Relaxed structures from a DFT study of Mg in place of Al paired with O in place of N at the 180° domain wall on (21-30) in wurtzite AlN

They can include metastable forms and reference structures, such as a clean host or a free molecule. Learned potentials proposed many of the starting structures, and made any amorphous part.

The defect with the wall at one place (Al107MgN107O), relaxed in r2SCAN+rVV10:
216
Lattice="9.9454 0 0 0 8.2116 0 -0.0002 2.931 27.5021" pbc="T T T"
N 2.648 0.24 0.377
N 7.621 0.24 0.377
Al 4.562 0.252 0.38
Al 9.535 0.252 0.38
N 0.161 1.983 0.717
Al 2.076 1.97 0.717
N 5.133 1.984 0.717
Al 7.048 1.97 0.717
N 2.643 5.526 1.399
Al 4.563 5.529 1.404
N 7.616 5.526 1.399
Al 9.536 5.529 1.404
N 0.173 7.278 1.712
Al 2.06 7.272 1.7
N 5.146 7.279 1.713
Al 7.032 7.272 1.7
N 2.656 2.589 2.391
Al 4.546 2.588 2.383
N 7.629 2.589 2.391
Al 9.519 2.588 2.382
N 0.17 4.341 2.73
Al 2.061 4.346 2.72
N 5.143 4.341 2.73
Al 7.034 4.346 2.72
N 2.651 7.866 3.401
Al 4.547 7.868 3.403
N 7.623 7.866 3.402
Al 9.519 7.867 3.402
N 0.164 1.414 3.741
Al 2.062 1.412 3.739
N 5.137 1.414 3.743
Al 7.035 1.411 3.74
N 2.65 4.93 4.419
Al 4.546 4.93 4.419
N 7.623 4.93 4.42
Al 9.519 4.929 4.418
Al 2.062 6.69 4.75
N 0.163 6.689 4.754
N 5.136 6.69 4.755
Al 7.035 6.69 4.751
N 2.649 1.999 5.434
Al 4.547 1.999 5.431
N 7.622 1.998 5.436
Al 9.519 1.998 5.429
N 0.163 3.756 5.773
Al 2.06 3.758 5.769
N 5.135 3.758 5.774
Al 7.032 3.758 5.77
N 2.648 7.277 6.447
Al 4.545 7.277 6.446
N 7.62 7.277 6.449
Al 9.518 7.276 6.442
N 0.161 0.823 6.785
Al 2.06 0.824 6.781
N 5.134 0.824 6.787
Al 7.031 0.824 6.785
N 2.647 4.344 7.464
Al 4.544 4.344 7.463
N 7.62 4.344 7.466
Al 9.516 4.343 7.461
N 0.161 6.102 7.798
Al 2.059 6.103 7.796
N 5.131 6.104 7.803
Al 7.028 6.103 7.798
N 2.646 1.411 8.477
Al 4.545 1.413 8.477
N 7.618 1.41 8.483
Al 9.514 1.412 8.469
N 0.159 3.168 8.817
Al 2.058 3.17 8.814
N 5.131 3.171 8.818
Al 7.028 3.172 8.818
N 2.645 6.691 9.493
Al 4.544 6.691 9.495
N 7.616 6.69 9.493
Al 9.51 6.687 9.481
N 0.158 8.446 9.827
Al 2.057 8.45 9.823
Al 7.027 8.448 9.835
N 5.129 8.452 9.835
N 2.644 3.757 10.506
Al 4.544 3.756 10.511
N 7.618 3.758 10.512
Al 9.513 3.753 10.507
N 0.158 5.517 10.838
Al 2.058 5.514 10.841
N 5.129 5.516 10.85
Al 7.026 5.519 10.85
N 2.626 9.043 11.52
Al 4.534 9.044 11.525
N 7.63 9.027 11.536
Al 9.509 9.063 11.485
N 0.156 2.579 11.87
Al 2.056 2.597 11.87
N 5.132 2.583 11.863
Al 7.029 2.587 11.873
N 2.628 6.101 12.536
Al 4.533 6.098 12.543
N 7.628 6.124 12.537
Al 9.505 6.075 12.517
O 0.218 7.825 12.738
Al 2.12 7.86 12.872
N 5.087 7.862 12.871
Al 6.984 7.868 12.895
N 2.658 3.188 13.544
Al 4.542 3.179 13.568
N 7.615 3.186 13.554
Al 9.51 3.197 13.582
Al 2.05 4.93 13.914
N 5.14 4.937 13.89
Al 7.029 4.938 13.912
N 0.158 4.975 13.883
N 2.618 8.447 14.568
N 7.514 8.445 14.559
Al 4.535 8.46 14.599
Mg 9.521 8.47 14.633
Al 2.066 2.014 14.893
N 5.094 2.004 14.897
Al 7.028 1.982 14.885
N 0.193 2.115 14.897
N 2.657 5.518 15.569
Al 4.562 5.542 15.579
N 7.602 5.526 15.581
Al 9.525 5.536 15.602
Al 2.065 7.244 15.935
N 5.102 7.277 15.927
Al 7.029 7.268 15.907
N 0.197 7.189 15.998
Al 0.27 2.605 16.679
N 2.195 2.585 16.684
Al 5.222 2.598 16.681
N 7.134 2.578 16.665
Al 2.753 4.317 17.018
N 4.668 4.335 17.015
Al 7.709 4.307 17.017
N 9.617 4.318 17.029
Al 0.272 7.859 17.715
N 2.203 7.877 17.707
Al 5.222 7.873 17.707
N 7.142 7.866 17.691
Al 2.769 9.619 18.01
N 4.654 9.626 18.016
Al 7.737 9.611 17.991
N 9.625 9.616 18.005
Al 0.271 4.937 18.683
N 2.165 4.938 18.687
Al 5.25 4.934 18.686
N 7.137 4.933 18.69
Al 2.764 6.692 19.028
N 4.654 6.684 19.036
Al 7.733 6.691 19.018
N 9.623 6.686 19.048
Al 0.272 10.211 19.701
N 2.17 10.213 19.706
Al 5.251 10.213 19.706
N 7.147 10.209 19.696
Al 2.757 3.758 20.04
N 4.655 3.759 20.041
Al 7.734 3.756 20.038
N 9.631 3.758 20.043
Al 0.273 7.276 20.729
N 2.171 7.276 20.726
Al 5.248 7.276 20.723
N 7.143 7.276 20.72
Al 2.758 9.037 21.054
N 4.657 9.037 21.057
Al 7.732 9.036 21.05
N 9.63 9.037 21.058
Al 0.272 4.343 21.732
N 2.17 4.346 21.735
Al 5.245 4.343 21.732
N 7.143 4.343 21.732
Al 2.759 6.103 22.073
N 4.657 6.102 22.075
Al 7.732 6.103 22.07
N 9.629 6.101 22.079
Al 0.272 9.623 22.75
Al 5.245 9.622 22.749
N 7.143 9.622 22.749
N 2.171 9.623 22.753
Al 2.76 3.171 23.081
N 4.657 3.171 23.087
Al 7.733 3.171 23.081
N 9.629 3.171 23.088
Al 0.273 6.689 23.765
N 2.171 6.687 23.768
Al 5.246 6.689 23.763
N 7.143 6.687 23.766
Al 2.761 8.445 24.098
N 4.657 8.447 24.105
Al 7.734 8.445 24.096
N 9.63 8.447 24.106
Al 0.275 3.755 24.781
N 2.166 3.76 24.777
Al 5.247 3.755 24.781
N 7.139 3.76 24.777
Al 2.763 5.513 25.12
N 4.653 5.511 25.118
Al 7.735 5.513 25.119
N 9.625 5.511 25.119
Al 0.277 9.041 25.8
N 2.163 9.034 25.795
Al 5.25 9.041 25.8
N 7.136 9.034 25.794
Al 2.747 10.783 26.097
N 4.667 10.786 26.108
Al 7.72 10.783 26.096
N 9.639 10.786 26.108
Al 0.262 6.131 26.786
N 2.177 6.117 26.791
Al 5.235 6.131 26.785
N 7.15 6.117 26.791
Al 2.748 7.849 27.121
Al 7.721 7.849 27.12
N 4.663 7.861 27.13
N 9.635 7.861 27.13

The defect with the wall at one place (Al107MgN107O), relaxed in r2SCAN+rVV10:
216
Lattice="9.9454 0 0 0 8.2116 0 -0.0002 2.931 27.5021" pbc="T T T"
N 2.648 0.24 0.378
N 7.621 0.24 0.378
Al 4.562 0.252 0.38
Al 9.535 0.252 0.38
N 0.161 1.983 0.717
Al 2.076 1.97 0.716
N 5.133 1.984 0.717
Al 7.048 1.97 0.716
N 2.643 5.526 1.399
Al 4.563 5.529 1.404
N 7.616 5.526 1.399
Al 9.536 5.529 1.404
N 0.173 7.278 1.713
Al 2.06 7.272 1.7
N 5.146 7.278 1.713
Al 7.032 7.272 1.701
N 2.656 2.589 2.39
Al 4.547 2.588 2.382
N 7.629 2.589 2.391
Al 9.519 2.587 2.382
N 0.17 4.34 2.73
Al 2.062 4.345 2.72
N 5.143 4.341 2.73
Al 7.034 4.345 2.72
N 2.651 7.865 3.402
Al 4.547 7.867 3.404
N 7.624 7.865 3.402
Al 9.52 7.867 3.403
N 0.165 1.413 3.741
Al 2.062 1.411 3.739
N 5.138 1.414 3.742
Al 7.035 1.411 3.74
N 2.651 4.929 4.42
Al 4.547 4.929 4.42
N 7.623 4.929 4.421
Al 9.519 4.929 4.419
N 0.164 6.689 4.754
Al 2.063 6.69 4.75
N 5.136 6.689 4.756
Al 7.035 6.69 4.751
N 2.65 1.998 5.434
Al 4.548 1.998 5.431
N 7.622 1.998 5.436
Al 9.52 1.998 5.429
N 0.163 3.756 5.774
Al 2.061 3.757 5.769
N 5.136 3.757 5.774
Al 7.033 3.757 5.771
N 2.648 7.276 6.448
Al 4.546 7.276 6.446
N 7.621 7.276 6.449
Al 9.518 7.275 6.443
N 0.162 0.822 6.785
Al 2.061 0.824 6.781
N 5.135 0.824 6.787
Al 7.031 0.823 6.785
N 2.647 4.343 7.465
Al 4.545 4.343 7.464
N 7.62 4.343 7.467
Al 9.517 4.341 7.462
N 0.162 6.101 7.799
Al 2.06 6.102 7.797
N 5.132 6.103 7.803
Al 7.029 6.102 7.799
N 2.647 1.411 8.476
Al 4.546 1.412 8.476
N 7.619 1.41 8.483
Al 9.515 1.411 8.468
N 0.16 3.167 8.819
Al 2.059 3.169 8.816
N 5.133 3.171 8.819
Al 7.029 3.171 8.82
N 2.646 6.69 9.494
Al 4.545 6.689 9.496
N 7.617 6.689 9.494
Al 9.511 6.685 9.482
N 0.159 8.445 9.825
Al 2.058 8.449 9.822
Al 7.028 8.447 9.834
N 5.131 8.451 9.834
N 2.645 3.756 10.509
Al 4.545 3.755 10.513
N 7.619 3.757 10.515
Al 9.514 3.751 10.509
N 0.159 5.516 10.84
Al 2.059 5.513 10.843
N 5.13 5.516 10.852
Al 7.027 5.519 10.851
N 2.628 9.042 11.517
Al 4.534 9.043 11.521
N 7.632 9.026 11.534
Al 9.509 9.061 11.482
N 0.157 2.576 11.874
Al 2.059 2.595 11.875
N 5.134 2.581 11.863
Al 7.032 2.586 11.878
N 2.629 6.103 12.539
Al 4.535 6.097 12.548
N 7.629 6.126 12.54
Al 9.507 6.072 12.521
O 0.219 7.825 12.734
Al 2.122 7.863 12.871
N 5.087 7.863 12.867
Al 6.984 7.871 12.894
N 2.655 3.181 13.549
Al 4.546 3.179 13.564
N 7.614 3.18 13.559
Al 9.515 3.197 13.581
Al 2.053 4.928 13.91
N 5.135 4.939 13.897
Al 7.031 4.937 13.907
N 0.156 4.976 13.889
N 7.51 8.449 14.557
N 2.616 8.452 14.566
Al 4.54 8.454 14.594
Mg 9.524 8.464 14.617
Al 2.051 2.022 14.932
N 5.115 2.007 14.916
Al 7.016 1.989 14.922
N 0.204 2.119 14.924
N 2.66 5.502 15.593
Al 4.54 5.519 15.612
N 7.62 5.514 15.596
Al 9.512 5.519 15.635
Al 2.063 7.25 15.926
N 5.095 7.268 15.92
Al 7.03 7.27 15.898
N 0.191 7.19 15.99
N 2.655 2.603 16.603
Al 4.56 2.619 16.6
N 7.608 2.592 16.591
Al 9.532 2.613 16.592
Al 2.06 4.328 16.935
N 5.136 4.347 16.937
Al 7.049 4.327 16.932
N 0.148 4.334 16.959
Al 0.27 7.862 17.706
N 2.196 7.873 17.701
Al 5.222 7.876 17.697
N 7.135 7.858 17.684
Al 2.752 9.601 18.035
N 4.668 9.614 18.03
Al 7.718 9.587 18.024
N 9.632 9.6 18.026
Al 0.255 4.947 18.725
N 2.178 4.944 18.712
Al 5.234 4.943 18.718
N 7.153 4.937 18.71
Al 2.765 6.688 19.022
N 4.651 6.69 19.032
Al 7.734 6.686 19.014
N 9.619 6.693 19.047
Al 0.272 10.211 19.693
N 2.165 10.217 19.706
Al 5.251 10.213 19.698
N 7.141 10.212 19.702
Al 2.759 3.762 20.034
N 4.652 3.755 20.042
Al 7.735 3.757 20.033
N 9.624 3.753 20.047
Al 0.273 7.282 20.728
N 2.171 7.281 20.722
Al 5.247 7.282 20.721
N 7.142 7.279 20.717
Al 2.758 9.039 21.056
N 4.656 9.04 21.057
Al 7.732 9.036 21.055
N 9.63 9.041 21.06
Al 0.273 4.343 21.736
N 2.17 4.345 21.734
Al 5.246 4.343 21.734
N 7.142 4.343 21.732
Al 2.758 6.104 22.069
N 4.656 6.103 22.072
Al 7.73 6.103 22.066
N 9.628 6.102 22.076
Al 5.244 9.623 22.749
Al 0.271 9.624 22.75
N 2.17 9.625 22.753
N 7.142 9.624 22.751
Al 2.76 3.173 23.082
N 4.656 3.172 23.088
Al 7.732 3.172 23.081
N 9.628 3.172 23.09
Al 0.272 6.69 23.763
N 2.17 6.688 23.766
Al 5.245 6.69 23.761
N 7.143 6.687 23.764
Al 2.76 8.446 24.097
N 4.657 8.447 24.105
Al 7.733 8.445 24.096
N 9.63 8.448 24.106
Al 0.274 3.756 24.782
N 2.166 3.761 24.778
Al 5.247 3.756 24.781
N 7.138 3.761 24.777
Al 2.762 5.514 25.119
N 4.653 5.512 25.116
Al 7.735 5.514 25.118
N 9.625 5.512 25.118
Al 0.277 9.041 25.8
N 2.163 9.035 25.795
Al 5.25 9.041 25.8
N 7.136 9.034 25.794
Al 2.747 10.784 26.097
N 4.667 10.786 26.108
Al 7.719 10.784 26.097
N 9.639 10.786 26.109
Al 0.262 6.131 26.785
N 2.177 6.117 26.791
Al 5.235 6.131 26.785
N 7.15 6.117 26.79
Al 2.748 7.849 27.121
Al 7.721 7.849 27.121
N 4.663 7.861 27.13
N 9.635 7.861 27.13
